Relaxed structures from a DFT study of these cases:
- Ge in place of one Sc atom in the top plane of the Sc-terminated ScSi(010) surface; axes c < a < b
- Ge in place of one Sc atom 2.6 Å below the Sc-terminated ScSi(010) surface; axes c < a < b
- Ge in place of one Sc atom 4.8 Å below the Sc-terminated ScSi(010) surface; axes c < a < b

They can include metastable forms, forms that only their symmetry keeps from distorting, and reference structures, such as a clean host or a free molecule. Many lattices were held, and may come from another functional. Learned potentials proposed many of the starting structures, and made any amorphous part.

A slab (1 Ge, 23 Sc and 24 Si atoms), relaxed in rev-vdW-DF2 with the first 16 atoms held:
48
Lattice="7.9506 0 0 -3.9753 7.3165 0 0 0 26.1" pbc="T T F"
Sc 1.988 2.744 5.5
Sc 5.963 2.744 5.5
Sc -1.988 6.402 5.5
Sc 1.988 6.402 5.5
Si 0 0.915 6.062
Si 3.975 0.915 6.062
Si 0 4.573 6.062
Si 3.975 4.573 6.062
Si 0 2.744 7.682
Si 3.975 2.744 7.682
Si 0 6.402 7.682
Si 3.975 6.402 7.682
Sc 1.988 0.915 8.244
Sc 5.963 0.915 8.244
Sc -1.988 4.573 8.244
Sc 1.988 4.573 8.244
Sc -0.001 2.744 10.43
Sc 3.972 2.745 10.43
Sc -0.003 6.402 10.43
Sc 3.974 6.403 10.43
Si 1.985 0.915 11.007
Si 5.961 0.915 10.993
Si -1.99 4.577 10.999
Si 1.985 4.57 10.999
Si 1.985 2.745 12.619
Si 5.96 2.746 12.601
Si -1.99 6.402 12.619
Si 1.984 6.401 12.601
Sc -0.001 0.916 13.187
Sc 3.969 0.916 13.187
Sc -0.003 4.574 13.167
Sc 3.972 4.574 13.167
Sc 5.958 2.761 15.344
Sc 1.984 6.39 15.344
Sc 1.982 2.694 15.409
Sc -1.994 6.457 15.408
Si -0.055 0.918 15.926
Si 4.02 0.917 15.925
Si -0.006 4.576 15.9
Si 3.969 4.575 15.9
Si -0.047 2.77 17.566
Si 4.008 2.769 17.568
Si 0.034 6.382 17.567
Si 3.929 6.382 17.567
Ge 1.987 0.918 17.93
Sc 5.956 0.917 18.015
Sc 1.981 4.545 18.001
Sc -1.994 4.606 18.001

A slab (1 Ge, 23 Sc and 24 Si atoms), relaxed in rev-vdW-DF2 with the first 16 atoms held:
48
Lattice="7.9506 0 0 -3.9753 7.3165 0 0 0 26.1" pbc="T T F"
Sc 1.988 2.744 5.5
Sc 5.963 2.744 5.5
Sc -1.988 6.402 5.5
Sc 1.988 6.402 5.5
Si 0 0.915 6.062
Si 3.975 0.915 6.062
Si 0 4.573 6.062
Si 3.975 4.573 6.062
Si 0 2.744 7.682
Si 3.975 2.744 7.682
Si 0 6.402 7.682
Si 3.975 6.402 7.682
Sc 1.988 0.915 8.244
Sc 5.963 0.915 8.244
Sc -1.988 4.573 8.244
Sc 1.988 4.573 8.244
Sc -0.002 2.744 10.43
Sc 3.973 2.744 10.43
Sc -0.002 6.402 10.427
Sc 3.973 6.402 10.427
Si 1.985 0.914 11.003
Si 5.96 0.916 10.994
Si -1.99 4.573 10.999
Si 1.985 4.571 11.001
Si 1.984 2.745 12.622
Si 5.96 2.746 12.605
Si -1.991 6.398 12.61
Si 1.984 6.402 12.598
Sc 0 0.913 13.178
Sc 3.969 0.913 13.179
Sc -0.002 4.572 13.188
Sc 3.97 4.572 13.188
Sc 5.959 2.743 15.343
Sc 1.983 6.436 15.339
Sc 1.982 2.741 15.409
Sc -1.992 6.415 15.378
Si -0.001 0.925 15.911
Si 3.966 0.926 15.914
Si 0.01 4.598 15.955
Si 3.957 4.597 15.956
Si 4.077 6.472 17.549
Si 0.011 2.745 17.573
Si 3.952 2.744 17.577
Si -0.112 6.471 17.55
Sc 5.958 0.914 18.003
Sc -1.993 4.557 18.036
Sc 1.983 4.757 18.023
Ge 1.978 2.213 19.052

A slab (1 Ge, 23 Sc and 24 Si atoms), relaxed in rev-vdW-DF2 with the first 16 atoms held:
48
Lattice="7.9506 0 0 -3.9753 7.3165 0 0 0 26.1" pbc="T T F"
Sc 1.988 2.744 5.5
Sc 5.963 2.744 5.5
Sc -1.988 6.402 5.5
Sc 1.988 6.402 5.5
Si 0 0.915 6.062
Si 3.975 0.915 6.062
Si 0 4.573 6.062
Si 3.975 4.573 6.062
Si 0 2.744 7.682
Si 3.975 2.744 7.682
Si 0 6.402 7.682
Si 3.975 6.402 7.682
Sc 1.988 0.915 8.244
Sc 5.963 0.915 8.244
Sc -1.988 4.573 8.244
Sc 1.988 4.573 8.244
Sc -0.004 2.739 10.431
Sc 3.977 2.739 10.431
Sc -0.002 6.398 10.441
Sc 3.974 6.398 10.441
Si 1.986 0.886 10.977
Si 5.961 0.913 11.008
Si -1.989 4.565 11.006
Si 1.986 4.594 10.974
Si 1.986 2.739 12.506
Si 5.961 2.739 12.617
Si -1.989 6.398 12.622
Si 1.986 6.395 12.622
Sc 0.008 0.922 13.201
Sc 3.964 0.922 13.201
Sc 0.008 4.556 13.199
Sc 3.964 4.555 13.199
Ge 1.982 2.73 15.118
Sc 5.961 2.736 15.373
Sc -1.989 6.394 15.378
Sc 1.986 6.392 15.377
Si -0.031 0.903 15.966
Si 4.003 0.903 15.966
Si -0.031 4.568 15.966
Si 4.002 4.569 15.965
Si -0.002 6.394 17.623
Si 3.975 6.394 17.623
Si -0.069 2.735 17.655
Si 4.041 2.736 17.654
Sc 1.986 1.004 17.863
Sc 1.986 4.466 17.863
Sc 5.961 0.88 18.063
Sc -1.989 4.592 18.063

A slab (1 Ge, 23 Sc and 24 Si atoms), relaxed in rev-vdW-DF2 with the first 16 atoms held:
48
Lattice="7.9506 0 0 -3.9753 7.3165 0 0 0 26.1" pbc="T T F"
Sc 1.988 2.744 5.5
Sc 5.963 2.744 5.5
Sc -1.988 6.402 5.5
Sc 1.988 6.402 5.5
Si 0 0.915 6.062
Si 3.975 0.915 6.062
Si 0 4.573 6.062
Si 3.975 4.573 6.062
Si 0 2.744 7.682
Si 3.975 2.744 7.682
Si 0 6.402 7.682
Si 3.975 6.402 7.682
Sc 1.988 0.915 8.244
Sc 5.963 0.915 8.244
Sc -1.988 4.573 8.244
Sc 1.988 4.573 8.244
Sc 3.974 2.734 10.409
Sc 3.974 6.407 10.407
Sc -0.002 2.809 10.482
Sc -0.002 6.338 10.481
Si 1.982 0.913 10.99
Si 5.964 0.912 10.99
Si -2.042 4.572 10.962
Si 2.039 4.572 10.962
Si 2.006 2.739 12.576
Si 5.937 2.738 12.576
Si -2.004 6.402 12.574
Si 1.996 6.401 12.574
Sc -0.003 0.915 13.163
Sc 3.972 0.909 13.165
Sc 3.972 4.575 13.165
Ge -0.01 4.525 13.372
Sc 1.973 2.746 15.348
Sc 5.969 2.747 15.348
Sc -1.979 6.386 15.347
Sc 1.97 6.385 15.346
Si -0.005 0.914 15.909
Si 3.971 0.897 15.908
Si 3.971 4.567 15.905
Si -0.005 4.567 16.026
Si -0.005 2.714 17.632
Si 3.971 2.737 17.583
Si -0.004 6.416 17.635
Si 3.971 6.396 17.58
Sc 1.984 0.907 17.98
Sc 5.957 0.907 17.98
Sc -2.006 4.566 17.987
Sc 1.997 4.566 17.986
